Relaxed structures: amorphous SiO2/HfO2 with an oxide layer of 75% Te and 25% Nb

Each slab has the added oxide between SiO2 below and HfO2 above. Learned potentials melted, quenched and relaxed it. DFT then relaxed only its middle, for up to 12 steps.

A slab (Hf24Nb2O113Si24Te6), relaxed in r2SCAN:
169
Lattice="10.5 0 0 0 10.5 0 0 0 30" pbc="T T F"
O 7.487 4.775 5.194
O 4.785 4.361 5.303
O 6.222 2.207 5.466
O 9.976 4.324 5.628
O 2.153 3.563 5.663
O 9.567 6.902 5.659
Si 6.265 3.812 5.753
O 1.538 8.068 5.88
O 0.274 1.742 5.953
Si 8.825 5.439 5.957
O 9.984 9.557 6.048
O 6.051 10.086 6.026
O 8.296 1.01 6.12
Si 0.625 3.317 6.198
Si 3.409 4.463 6.186
O 2.889 5.972 6.208
O 4.306 8.141 6.283
Si 10.488 8.053 6.397
Si 9.77 0.587 6.541
Si 6.728 1.001 6.45
Si 2.859 7.511 6.648
Si 5.507 8.925 7.029
O 6.395 3.799 7.373
O 8.242 5.737 7.444
O 6.797 7.999 7.468
O 3.838 4.085 7.72
O 0.604 3.731 7.752
O 0.049 7.833 8.049
O 9.853 0.628 8.148
O 6.477 1.127 8.078
O 2.609 7.785 8.232
Si 7.15 6.618 8.261
O 4.895 9.647 8.348
Si 5.287 4.387 8.382
O 5.663 5.964 8.449
Si 1.291 8.234 8.995
O 1.44 9.821 9.123
Si 5.924 0.06 9.232
Si 0.459 0.545 9.314
O 1.349 1.859 9.281
Si 0.672 3.327 9.347
O 7.767 7.052 9.661
O 5.396 3.769 9.809
O 7.114 9.693 9.941
O 9.677 3.257 10.139
O 5.185 1.043 10.302
O 1.799 4.075 10.288
O 1.169 7.598 10.466
Si 7.722 8.342 10.671
O 4.718 8.421 10.663
O 10.346 0.493 10.838
Si 5.432 2.546 10.834
O 9.327 8.675 10.905
O 7.048 2.576 11.237
Si 8.583 3.116 11.409
Te 3.874 7.028 11.351
Si 0.015 7.852 11.601
O 4.072 2.957 11.695
Si 2.54 3.542 11.679
O 10.107 6.406 12.11
O 7.198 7.836 12.067
O 1.632 2.256 12.221
O 8.454 4.492 12.201
O 5.176 6.075 12.37
Te 0.276 1.027 12.572
O 9.239 2.084 12.551
O 2.322 4.756 12.711
O 0.697 8.693 12.836
O 3.24 7.995 12.908
Si 9.31 5.477 13.17
Nb 6.387 6.872 13.668
Si 1.933 8.158 13.842
O 10.468 4.677 13.984
O 8.256 6.255 14.086
Si 1.557 5.082 14.151
O 5.967 8.484 14.236
O 1.523 6.694 14.388
O 2.098 9.315 14.958
O 2.393 4.258 15.217
O 5.6 5.976 15.162
O 4.512 10.176 15.724
Te 6.345 9.739 16.037
Si 3.159 9.389 16.276
O 3.508 7.839 16.532
O 0.931 2.665 16.636
O 8.617 3.995 16.685
Te 2.752 3.314 17.023
Hf 4.875 6.501 16.954
O 6.232 8.135 17.014
Te 8.311 5.898 17.097
O 6.515 0.359 17.539
Te 9.6 2.537 17.519
O 3.327 5.136 17.47
O 2.614 10.216 17.51
O 6.547 5.306 17.671
O 10.099 5.812 17.84
O 2.339 3.393 18.938
O 10.38 3.426 18.993
O 8.636 1.48 19.08
O 4.741 6.537 19.175
O 8.145 6.56 19.174
O 1.073 1.07 19.32
O 4.545 1.188 19.372
O 4.672 9.213 19.375
Hf 6.248 0.002 19.523
O 1.04 9.015 19.526
O 8.18 9.428 19.476
O 4.838 3.986 19.557
O 8.105 4.14 19.561
Hf 2.847 10.442 19.562
Hf 3.131 5.207 19.651
Hf 6.392 5.249 19.818
Nb 9.771 5.31 19.767
O 1.173 5.859 19.797
Hf 9.98 10.456 19.889
Hf 1.209 2.596 20.739
O 6.551 1.493 20.883
Hf 4.628 2.529 20.915
Hf 8.251 2.616 20.922
Hf 4.675 7.915 20.902
Hf 8.09 8.008 20.916
Hf 1.224 7.683 20.979
O 2.822 1.434 21.11
O 3.054 6.711 21.099
O 9.763 6.73 21.102
O 6.429 6.756 21.145
O 9.963 1.456 21.275
O 2.898 3.972 21.338
O 10.016 4.086 21.303
O 2.917 9.207 21.323
O 6.396 9.272 21.344
O 6.473 3.959 21.442
O 9.869 9.191 21.45
O 1.183 2.831 23.033
O 4.685 2.828 23.032
O 8.18 2.83 23.03
O 1.187 8.081 23.037
O 4.68 8.079 23.031
O 8.182 8.079 23.034
O 1.182 0.109 23.229
O 4.68 0.107 23.23
O 8.182 0.106 23.228
O 1.183 5.359 23.228
O 4.683 5.357 23.225
O 8.183 5.358 23.228
Hf 2.932 4.245 23.514
Hf 6.432 4.245 23.514
Hf 9.932 4.246 23.515
Hf 2.931 9.494 23.519
Hf 6.43 9.495 23.516
Hf 9.932 9.496 23.518
Hf 1.182 1.582 24.618
Hf 4.682 1.582 24.618
Hf 8.181 1.583 24.615
Hf 1.184 6.83 24.62
Hf 4.683 6.831 24.616
Hf 8.183 6.831 24.619
O 2.93 0.435 25.044
O 6.432 0.436 25.04
O 9.931 0.437 25.043
O 2.933 2.877 24.99
O 6.432 2.879 24.992
O 9.929 2.878 24.989
O 2.934 5.684 25.041
O 6.433 5.686 25.04
O 9.933 5.685 25.042
O 2.936 8.126 24.996
O 6.43 8.128 24.99
O 9.931 8.127 24.993

A slab (Hf24Nb2O113Si24Te6), relaxed in r2SCAN:
169
Lattice="10.5 0 0 0 10.5 0 0 0 30" pbc="T T F"
O 8.751 1.072 5.267
O 0.899 1.515 5.383
O 9.747 3.645 5.474
O 7.981 8.925 5.544
O 6.188 0.344 5.745
O 3.649 1.097 5.799
O 9.071 6.394 5.751
Si 9.928 2.061 5.854
Si 7.746 10.481 5.984
O 7.373 4.471 6.123
Si 8.949 4.845 6.256
Si 2.13 1.106 6.382
Si 8.864 7.868 6.426
O 10.311 8.581 6.505
Si 5.07 1.144 6.597
O 5.533 2.681 6.763
O 1.906 10.106 6.959
Si 6.373 3.944 7.274
O 9.815 1.931 7.483
O 2.064 2.247 7.515
O 8.029 0.079 7.59
O 5.334 5.141 7.615
Si 0.784 9.171 7.642
O 9.45 4.824 7.813
O 8.181 7.773 7.911
O 4.922 0.519 8.097
O 1.421 7.861 8.327
Si 9.256 0.728 8.422
O 7.304 3.575 8.567
O 10.433 10.126 8.654
O 3.167 4.187 8.764
Si 4.35 5.271 8.883
Si 2.384 2.801 8.979
O 3.718 6.763 8.963
Si 8.477 4.604 9.111
O 7.626 5.906 9.538
Si 2.19 7.096 9.483
Si 7.98 7.47 9.474
Si 4.537 0.77 9.656
O 3.134 1.567 9.723
O 8.847 1.264 9.903
O 1.135 3.156 9.918
O 1.292 5.811 9.918
O 6.744 8.319 10.075
O 4.535 9.759 10.229
O 5.13 4.956 10.27
O 9.334 7.735 10.335
O 9.474 4.36 10.371
O 5.49 1.698 10.604
Si 0.587 4.515 10.594
O 2.288 8.138 10.674
Si 5.453 8.653 10.974
O 4.651 7.305 11.322
Si 8.693 0.866 11.475
O 8.498 9.781 11.598
Si 4.972 5.766 11.656
Si 9.451 8.499 11.775
O 0.422 9.059 12.134
O 7.412 1.509 12.212
Si 5.847 1.916 12.187
O 0.936 4.591 12.194
Si 1.936 8.514 12.183
O 9.938 1.303 12.449
O 3.66 5.137 12.376
O 6.364 5.83 12.462
O 5.7 9.266 12.464
O 2.971 9.649 12.685
O 8.953 7.509 12.934
O 4.749 1.046 13.088
O 5.744 3.251 13.068
O 2.016 7.22 13.144
Si 4.46 9.954 13.253
Te 2.15 5.285 13.512
Te 7.049 5.273 14.136
O 2.858 3.356 14.293
Te 9.562 1.206 14.373
Si 8.651 7.853 14.532
O 10.202 2.992 14.665
O 7.162 7.078 14.741
O 8.714 9.398 14.838
O 4.45 9.475 14.802
O 0.74 0.721 15.018
Hf 4.742 2.881 14.995
O 5.496 4.874 15.026
O 9.627 6.857 15.367
O 5.986 1.33 15.515
Hf 1.446 2.703 15.659
O 3.236 1.308 15.844
O 1.296 4.688 16.119
Te 3.193 9.939 16.167
O 7.809 2.685 16.823
Hf 0.162 6.092 16.826
O 4.614 3.37 16.895
Te 7.105 0.949 16.959
O 1.238 7.752 17.154
O 4.498 9.562 17.443
O 9.176 4.721 17.523
O 1.072 2.415 17.629
O 6.075 1.495 18.564
Nb 8.501 3.445 18.592
O 8.939 1.424 18.684
Hf 4.824 3.229 18.798
O 2.958 4.335 18.82
O 6.68 4.135 18.867
O 0.027 6.392 18.932
O 3.276 7.036 18.942
O 3.254 1.819 19.035
O 6.559 7.096 19.045
O 6.674 9.531 18.972
Hf 1.364 8.08 19.086
Nb 1.671 3.022 19.262
Hf 4.755 8.447 19.279
Te 8.17 8.352 19.36
O 2.835 9.45 19.549
O 0.101 9.575 19.524
O 10.266 3.455 19.62
Hf 9.863 0.725 20.343
O 8.401 4.677 20.43
Hf 6.623 0.615 20.459
O 4.854 4.589 20.48
Hf 6.604 5.617 20.452
Hf 3.185 5.749 20.484
Hf 3.329 0.556 20.574
Hf 10.302 5.37 20.622
O 8.328 9.812 20.711
O 4.983 9.853 20.74
O 1.356 1.571 20.765
O 4.966 1.881 20.934
O 1.587 4.415 20.854
O 8.317 7.176 20.912
O 8.203 1.865 21.026
O 1.401 7.05 20.964
O 4.837 7.122 20.98
O 3.111 0.698 22.609
O 6.615 0.697 22.61
O 10.11 0.703 22.611
O 3.109 5.946 22.614
O 6.611 5.948 22.611
O 10.117 5.954 22.616
O 3.112 3.224 22.806
O 6.614 3.224 22.805
O 10.113 3.231 22.802
O 3.112 8.473 22.808
O 6.614 8.474 22.806
O 10.114 8.48 22.805
Hf 1.36 2.113 23.092
Hf 4.862 2.111 23.093
Hf 8.364 2.112 23.095
Hf 1.362 7.361 23.1
Hf 4.862 7.36 23.097
Hf 8.364 7.363 23.096
Hf 3.112 4.696 24.197
Hf 6.613 4.695 24.195
Hf 10.114 4.697 24.197
Hf 3.114 9.947 24.194
Hf 6.614 9.947 24.195
Hf 10.114 9.949 24.195
O 1.361 0.742 24.564
O 4.862 0.739 24.566
O 8.361 0.74 24.57
O 1.361 3.547 24.621
O 4.863 3.547 24.619
O 8.365 3.548 24.623
O 1.363 5.99 24.576
O 4.861 5.989 24.569
O 8.36 5.989 24.567
O 1.363 8.801 24.624
O 4.863 8.799 24.62
O 8.364 8.798 24.622

A slab (Hf24Nb2O113Si24Te6), relaxed in r2SCAN:
169
Lattice="10.5 0 0 0 10.5 0 0 0 31" pbc="T T F"
O 8.5 3.417 5.364
O 6.526 1.433 5.882
Si 7.221 2.867 6.283
O 3.839 0.305 6.451
O 5.876 3.805 6.496
Si 5.399 0.698 6.848
Si 9.366 3.855 6.753
O 9.153 5.465 6.905
O 0.466 3.497 6.973
O 6.089 9.77 7.116
O 1.533 9.385 7.303
Si 2.679 0.043 7.599
O 8.234 2.994 7.635
O 3.312 3.668 7.596
O 7.688 7.738 7.694
O 1.906 1.447 7.831
Si 4.943 3.433 7.807
Si 1.785 3.06 7.898
O 5.182 1.82 8.038
Si 8.811 6.591 8.026
O 10.291 7.312 8.218
Si 6.584 8.789 8.283
Si 1.046 8.331 8.482
O 2.461 7.602 8.925
O 5.242 8.067 8.906
O 3.459 9.999 8.945
O 5.672 4.279 8.986
O 8.081 5.749 9.224
O 7.314 9.8 9.332
O 1.367 3.552 9.394
Si 3.756 8.474 9.477
O 0.505 9.265 9.695
Si 6.962 4.777 9.858
O 7.819 3.539 10.375
O 8.716 1.088 10.489
Si 7.844 10.258 10.754
Si 1.058 3.668 10.974
O 6.357 5.636 11.066
O 3.838 8.328 11.091
O 0.685 5.243 11.225
Si 0.021 9.226 11.246
Si 8.639 2.499 11.254
O 8.892 9.172 11.361
O 10.197 2.916 11.466
O 6.549 0.111 11.672
O 2.401 3.296 11.806
O 0.65 7.864 11.815
O 0.554 10.474 12.125
O 4.864 2.164 12.261
Si 4.331 7.751 12.531
Si 6.251 1.385 12.641
O 7.645 2.282 12.554
O 4.325 6.081 12.616
Si 5.997 6.063 12.555
Te 1.219 6.303 12.705
O 5.984 7.731 12.74
Si 3.388 2.557 12.909
O 2.585 1.19 13.25
Si 1.125 0.569 13.528
O 6.955 5.226 13.537
O 3.385 8.447 13.62
O 10.1 6.278 13.665
O 0.061 1.653 14.117
O 6.118 0.812 14.151
O 3.611 3.429 14.229
O 1.358 9.867 14.591
O 1.391 4.795 14.659
O 8.995 3.814 14.886
Si 7.446 4.426 14.876
Si 2.444 8.702 14.936
O 6.446 3.187 15.099
O 1.533 7.356 15.154
Si 9.649 2.319 15.3
Si 6.693 1.628 15.441
O 8.318 1.395 15.472
Te 0.208 5.991 15.614
O 4.26 6.127 15.676
Te 7.818 8.905 15.653
Hf 3.102 4.486 15.847
O 9.249 7.808 15.894
O 7.227 5.461 16.081
O 3.348 9.031 16.2
O 6.297 8.012 16.417
O 0.032 2.357 16.645
O 5.983 1.143 16.776
Nb 5.684 6.263 16.959
O 2.844 2.749 17.167
O 4.81 4.33 17.175
O 1.598 5.249 17.174
O 8.051 9.848 17.257
O 1.313 7.724 18.143
Hf 3.127 8.581 18.123
O 1.752 10.347 18.14
Te 0.021 9.404 18.235
Hf 1.084 1.978 18.338
Te 4.354 2.869 18.375
O 4.321 6.964 18.39
Hf 6.566 0.087 18.487
O 9.308 5.978 18.538
O 6.599 6.034 18.664
O 4.538 0.06 18.98
O 10.136 0.722 19.147
Hf 0.761 5.723 19.068
O 0.503 3.586 19.359
O 2.848 2.139 19.611
O 3.832 4.344 19.589
O 6.683 8.954 19.569
O 7.031 1.414 19.735
O 6.768 4.083 20.034
O 10.245 8.849 19.992
Nb 8.256 5.425 20.054
O 3.126 8.936 20.108
Hf 5.2 5.796 20.167
O 2.045 6.376 20.482
Te 3.793 0.29 20.772
O 10.04 5.373 20.763
O 7.285 6.639 21.062
Hf 10.194 0.028 21.265
O 4.903 1.943 21.311
O 0.97 1.623 21.365
Hf 7.023 2.559 21.398
Hf 3.266 3.333 21.435
O 4.726 7.277 21.371
Hf 6.723 8.562 21.442
O 8.891 1.73 21.512
Hf 10.318 3.287 21.459
Hf 2.704 7.782 21.615
O 8.354 4.148 21.884
O 4.786 4.54 21.919
O 5.093 9.818 21.887
O 1.572 4.2 22.021
O 1.416 9.441 22.011
O 8.382 9.607 21.952
O 3.195 3.072 23.612
O 6.691 3.076 23.615
O 10.197 3.08 23.611
O 3.196 8.324 23.603
O 6.696 8.328 23.608
O 10.196 8.329 23.611
O 3.197 0.351 23.806
O 6.698 0.355 23.8
O 10.197 0.356 23.798
O 3.196 5.598 23.799
O 6.697 5.603 23.802
O 10.195 5.607 23.809
Hf 1.443 4.488 24.094
Hf 4.946 4.483 24.093
Hf 8.447 4.49 24.096
Hf 1.446 9.738 24.09
Hf 4.948 9.737 24.09
Hf 8.447 9.739 24.09
Hf 3.197 1.821 25.196
Hf 6.697 1.821 25.196
Hf 10.198 1.823 25.192
Hf 3.197 7.071 25.187
Hf 6.697 7.074 25.191
Hf 10.197 7.077 25.196
O 1.445 0.673 25.619
O 4.949 0.674 25.617
O 8.447 0.673 25.618
O 1.442 3.115 25.568
O 4.942 3.116 25.572
O 8.448 3.115 25.566
O 1.448 5.926 25.62
O 4.946 5.925 25.613
O 8.444 5.926 25.625
O 1.448 8.367 25.562
O 4.946 8.366 25.561
O 8.446 8.368 25.564

A slab (Hf24Nb2O113Si24Te6), relaxed in r2SCAN:
169
Lattice="10.5 0 0 0 10.5 0 0 0 30" pbc="T T F"
O 1.021 2.878 5.33
O 8.848 3.365 5.31
O 9.662 0.844 5.46
O 3.728 3.622 5.495
O 1.872 5.429 5.517
O 8.555 5.945 5.539
O 8.934 8.699 5.457
O 5.6 1.878 5.798
Si 10.038 2.383 5.85
O 6.349 4.383 5.792
Si 2.183 3.877 5.925
Si 7.954 4.515 6.056
O 3.03 7.819 6.144
Si 5.149 3.364 6.244
Si 8.817 10.15 6.192
Si 9.135 7.288 6.259
O 4.617 9.996 6.312
O 7.244 10.468 6.309
O 0.26 7.228 6.436
Si 1.817 6.752 6.472
Si 5.798 0.552 6.689
Si 4.233 8.568 6.979
O 5.679 7.827 7.174
O 10.024 2.492 7.478
O 2.139 3.711 7.546
O 8.223 7.359 7.618
O 8.171 4.303 7.671
O 9.385 9.998 7.693
O 4.959 3.397 7.871
O 2.187 6.271 7.983
O 5.723 0.973 8.271
Si 6.803 7.678 8.343
Si 9.48 3.697 8.419
O 0.044 4.913 8.522
O 3.749 8.803 8.493
O 1.15 9.013 8.491
Si 1.66 4.864 8.578
O 6.891 9.138 9.033
Si 10.202 9.527 8.975
Si 5.114 2.297 9.088
Si 2.495 8.885 9.437
O 6.567 6.636 9.566
O 0.014 0.449 9.764
O 9.202 2.866 9.809
O 3.718 2.359 10.027
O 9.303 8.654 9.995
O 2.071 4.889 10.114
O 6.253 2.497 10.235
Si 7.831 9.354 10.321
O 2.795 10.174 10.341
O 2.615 7.619 10.431
O 8.073 0.427 10.527
Si 9.414 1.385 10.48
Si 6.581 6.929 11.176
O 5.22 0.352 11.521
O 7.197 8.426 11.492
O 5.039 6.849 11.645
Si 5.964 1.846 11.724
Si 3.361 2.549 11.678
Si 1.689 5.068 11.7
Si 3.668 10.346 11.699
Si 3.501 7.388 11.786
O 7.681 5.894 11.876
O 9.882 1.626 12.023
O 0.132 5.417 11.988
O 2.255 3.606 12.156
O 4.816 2.842 12.344
O 2.9 1.115 12.359
O 2.631 6.201 12.454
O 3.599 8.891 12.468
O 7.218 1.759 12.682
Te 9.142 6.595 12.993
Te 8.929 2.704 13.276
O 0.236 3.205 14.023
O 7.573 7.203 14.206
O 9.295 5.291 14.315
O 8.857 1.489 14.713
O 4.98 6.345 15.042
O 2.322 4.849 15.18
Te 6.824 5.787 15.256
Nb 0.41 4.476 15.418
O 5.004 3.731 15.631
O 0.987 8.576 15.666
Te 1.577 10.387 15.663
Te 3.816 5.225 16.296
O 0.079 6.248 16.334
O 0.169 0.493 16.667
Nb 8.885 1.463 16.671
O 10.392 3.336 16.661
Si 1.022 7.43 16.863
O 7.73 2.878 17.002
O 7.089 6.492 16.958
O 2.785 10.258 17.042
O 7.862 0.034 17.081
O 2.528 6.848 17.101
Te 4.925 2.47 17.153
O 3.122 3.167 17.238
O 5.663 3.786 18.345
O 0.822 8.014 18.39
O 9.118 1.579 18.786
O 6.332 8.541 18.839
O 3.933 1.459 18.925
O 1.069 4.964 18.911
Hf 7.638 6.852 18.904
O 8.853 8.457 18.852
O 6.547 1.371 19.017
O 1.356 1.544 18.987
O 8.573 4.979 18.974
Hf 7.638 3.131 19.125
O 3.551 5.056 19.076
O 3.459 8.479 19.122
Hf 2.557 10.371 19.137
Hf 7.574 10.118 19.167
Hf 2.3 3.325 19.264
Hf 2.365 6.687 19.298
O 6.12 6.46 20.177
Hf 10.359 1.456 20.405
Hf 10.148 4.968 20.39
Hf 5 8.412 20.408
Hf 10.208 8.409 20.367
O 0.939 10.037 20.358
Hf 5.175 1.421 20.537
Hf 4.967 4.832 20.475
O 0.857 3.256 20.734
O 6.249 3.268 20.728
O 0.889 6.764 20.695
O 8.894 3.148 20.828
O 8.836 6.753 20.81
O 6.179 10.124 20.75
O 8.913 10.237 20.803
O 3.619 3.17 20.881
O 3.671 10.306 20.881
O 3.69 6.713 20.951
O 10.027 1.459 22.533
O 10.028 4.954 22.537
O 10.028 8.46 22.535
O 4.78 1.462 22.552
O 4.778 4.96 22.552
O 4.781 8.456 22.551
O 2.252 1.458 22.74
O 7.499 1.455 22.736
O 2.254 4.955 22.742
O 7.499 4.957 22.73
O 2.255 8.46 22.741
O 7.5 8.455 22.727
Hf 3.37 3.206 23.038
Hf 8.617 3.207 23.015
Hf 3.371 6.708 23.035
Hf 8.618 6.706 23.015
Hf 3.369 10.209 23.034
Hf 8.616 10.206 23.014
Hf 0.775 1.456 24.123
Hf 6.035 1.454 24.134
Hf 0.78 4.953 24.125
Hf 6.035 4.956 24.131
Hf 0.779 8.457 24.122
Hf 6.037 8.453 24.13
O 4.741 3.21 24.511
O 7.183 3.207 24.548
O 9.985 3.205 24.49
O 4.739 6.707 24.511
O 7.184 6.706 24.546
O 9.986 6.707 24.489
O 4.739 10.209 24.506
O 7.183 10.2 24.548
O 9.983 10.212 24.488
O 1.927 3.203 24.559
O 1.926 6.706 24.552
O 1.925 10.206 24.555

A slab (Hf24Nb2O113Si24Te6), relaxed in r2SCAN:
169
Lattice="10.5 0 0 0 10.5 0 0 0 30" pbc="T T F"
O 0.058 4.29 5.128
O 0.013 8.662 5.12
O 9.067 2.102 5.237
O 8.322 10.027 5.199
O 1.52 6.485 5.371
O 8.272 7.332 5.394
O 6.614 1.457 5.518
O 2.605 4.09 5.493
O 2.578 8.879 5.46
O 8.034 4.657 5.59
Si 9.26 3.594 5.797
Si 1.286 8.006 5.848
Si 9.034 8.709 5.769
Si 8.101 0.973 5.873
Si 1.323 4.971 5.868
O 4.821 10.1 5.883
O 4.25 2.17 5.977
O 4.728 7.453 6.014
O 4.949 4.838 6.316
Si 3.943 8.838 6.31
Si 5.319 1.043 6.373
Si 3.852 3.66 6.405
Si 8.076 6.075 6.397
Si 5.199 6.271 7.02
O 6.773 6.34 7.281
O 9.481 3.463 7.414
O 9.126 8.83 7.394
O 8.233 0.871 7.495
O 1.112 4.947 7.496
O 9.29 6.03 7.479
O 1.049 8.034 7.461
O 3.565 8.89 7.889
O 5.707 0.946 7.963
O 3.523 3.583 7.965
Si 10.117 4.784 8.118
Si 10.39 8.672 8.397
O 4.507 6.543 8.467
Si 7.152 0.854 8.714
O 1.491 1.993 8.742
O 0.315 10.205 8.935
Si 3.554 7.713 9.036
Si 2.75 2.942 9.221
O 7.083 2.196 9.568
O 10.457 5.125 9.649
O 2.192 6.886 9.555
O 7.56 9.961 9.59
Si 0.415 1.154 9.682
O 9.704 8.078 9.721
O 9.602 2.099 9.868
O 2.349 4.24 10.125
Si 1.432 5.569 10.189
O 3.777 2.173 10.274
O 4.115 8.449 10.367
Si 8.333 8.725 10.4
Si 8.242 2.728 10.587
O 7.421 7.342 10.553
O 8.061 4.287 10.8
O 0.965 1.068 11.226
O 1.21 5.9 11.752
O 7.969 1.82 11.898
Te 4.3 3.053 11.929
O 8.793 9.2 11.873
Te 7.393 6.111 12.033
Te 3.368 7.774 12.042
O 4.571 6.453 12.289
O 5.417 1.684 12.636
O 9.22 5.993 12.568
O 0.155 3.649 12.703
Si 0.157 5.268 12.835
O 2.791 2.682 12.874
Nb 0.84 1.8 13.003
Si 7.001 1.358 13.085
O 4.156 9.236 13.11
O 7.243 7.614 13.257
Si 8.081 9.032 13.355
O 7.015 10.278 13.397
O 9.783 1.228 13.676
O 1.869 0.231 13.857
O 0.647 5.789 14.281
O 2.076 8.068 14.328
O 7.423 2.197 14.407
O 9.046 9.026 14.616
Te 3.137 9.66 14.688
O 0.857 2.492 15.031
Si 1.389 6.867 15.266
O 3.756 1.501 15.405
O 5.054 4.131 15.441
Hf 9.247 2.197 15.54
O 2.611 6.105 15.955
Nb 2.203 1.897 16.209
O 0.339 7.571 16.239
Te 5.97 2.72 16.273
O 9.248 0.614 16.525
O 7.743 3.506 16.484
Hf 9.516 9.06 16.613
O 1.771 0.185 16.871
Hf 4.011 5.171 16.972
O 10.103 3.553 17.072
Te 9.1 5.191 17.188
O 5.389 6.489 17.247
O 7.933 8.173 17.247
O 2.445 3.388 17.268
O 5.143 3.445 17.914
O 6.353 1.182 18.375
Hf 6.69 7.246 18.54
O 7.82 5.358 18.588
O 10.423 5.607 18.564
O 10.475 9.243 18.555
O 2.992 5.272 18.742
O 0.736 1.882 18.934
Hf 1.16 3.96 18.897
Hf 1.676 10.464 18.93
O 3.049 9.085 19.231
O 6.084 9.122 19.301
O 3.267 1.313 19.362
Si 6.801 0.077 19.452
Hf 4.946 2.187 19.578
O 8.41 0.099 19.708
O 8.281 7.451 19.92
O 5.161 6.843 19.98
O 9.849 3.647 20.058
Hf 9.741 1.69 20.372
Hf 9.654 8.798 20.433
Hf 3.786 5.446 20.588
Hf 8.993 5.562 20.587
Hf 4.236 8.594 20.629
O 5.993 0.685 20.771
O 4.826 3.713 20.806
O 1.994 4.222 20.798
O 0.588 10.489 20.791
O 7.488 4.371 21.137
O 0.204 7.343 21.096
O 2.975 7.151 21.422
O 8.376 1.558 21.931
O 0.371 2.08 22.103
O 3.341 9.825 22.087
O 10.418 5.189 22.245
O 8.299 6.416 22.327
O 4.882 5.63 22.443
O 8.471 9.247 22.383
O 5.786 9.005 22.524
Hf 1.675 0.454 22.724
Hf 1.389 3.799 22.689
Hf 6.374 4.112 22.71
Hf 6.816 0.35 22.792
O 5.679 2.19 22.865
Hf 1.281 7.061 22.946
O 0.823 9.03 23.061
O 2.702 2.35 23.216
Hf 6.953 7.534 23.472
Hf 9.373 2.035 23.634
O 2.317 5.256 23.695
O 8.007 3.53 23.756
Hf 9.162 5.343 23.852
Hf 4.161 9.17 23.927
Hf 9.546 9.314 24.093
O 0.194 0.586 24.245
O 6.884 5.606 24.158
O 2.865 7.584 24.153
O 8.196 0.492 24.3
Hf 4.288 1.94 24.297
O 10.469 3.724 24.277
Hf 4.172 5.843 24.258
O 10.245 7.003 24.338
O 5.48 0.251 24.418
O 2.966 0.232 24.457
O 5.25 7.556 24.691
O 4.619 3.891 24.772
O 8.012 8.292 24.865
